Relaxed surfaces of ScI2 (P-3m1)

Miller indices refer to the conventional cell with roughly a = 4.1 Å, c = 7.1 Å. A slab's termination, or an adsorbate's site, needn't be the most stable one. Unless it was free, the lattice is the bulk crystal's, which may come from another functional.

A (0001) slab (4 I and 2 Sc atoms, net moment 1.9 μB), relaxed in r2SCAN+D4:
6
Lattice="4.1179 0 0 -2.0589 3.5662 0 0 0 25.496" pbc="T T F"
I 2.059 1.189 7.438
Sc 0 0 9.205
I 0 2.377 10.966
I 2.059 1.189 14.53
Sc 0 0 16.291
I 0 2.377 18.058

A (01-13) slab (12 I and 6 Sc atoms, net moment 6 μB), relaxed in r2SCAN+D4 with the first 8 atoms held:
18
Lattice="4.1179 0 0 -2.0589 12.8262 0 0 0 26.361" pbc="T T F"
I 0 1.012 11.043
I 2.059 7.912 11.384
Sc 0 5.949 12.197
I 2.059 3.987 13.01
I 0 10.886 13.351
Sc 2.059 8.924 14.164
I 0 6.961 14.977
I 0 1.035 15.318
I 2.059 2.448 6.925
Sc 0 0.729 8.203
I 0 11.473 8.16
I 0 4.92 9.445
Sc 2.059 2.771 9.894
Sc 0 12.102 16.467
I 2.059 9.953 16.916
Sc 0 1.318 18.158
I 2.059 3.4 18.201
I 0 12.425 19.436

A (01-12) slab (10 I and 5 Sc atoms, net moment 5 μB), relaxed in r2SCAN+D4 with the first 3 atoms held:
15
Lattice="4.1179 0 0 0 10.0461 0 0 0 25.7713" pbc="T T F"
I 2.059 7.148 12.473
Sc 0 5.064 12.886
I 2.059 2.98 13.298
I 2.059 2.491 7.138
I 2.059 8.579 7.727
Sc 0 0.581 8.118
I 0 4.546 10.005
Sc 2.059 2.319 10.114
I 0 0.376 10.963
I 0 9.752 14.809
Sc 2.059 7.808 15.657
I 0 5.582 15.766
Sc 0 9.546 17.654
I 2.059 1.549 18.044
I 2.059 7.637 18.634

A (10-13) slab (12 I and 6 Sc atoms, net moment 5.9 μB), relaxed in r2SCAN+D4 with the first 12 atoms held:
18
Lattice="4.1179 0 0 2.0589 12.8262 0 0 0 28.9838" pbc="T T F"
I 2.059 7.825 11.384
Sc 2.059 10.779 11.541
I 4.118 0.907 11.698
I 4.118 4.851 13.351
Sc 4.118 7.805 13.508
I 4.118 10.759 13.665
I 2.059 1.876 15.318
Sc 2.059 4.83 15.475
I 2.059 7.784 15.633
I 2.059 11.728 17.285
Sc 4.118 1.856 17.442
I 4.118 4.81 17.6
I 4.118 1.023 7.781
I 4.118 10.342 9.365
Sc 2.059 0.29 9.701
Sc 4.118 12.345 19.283
I 2.059 2.293 19.619
I 2.059 11.612 21.203
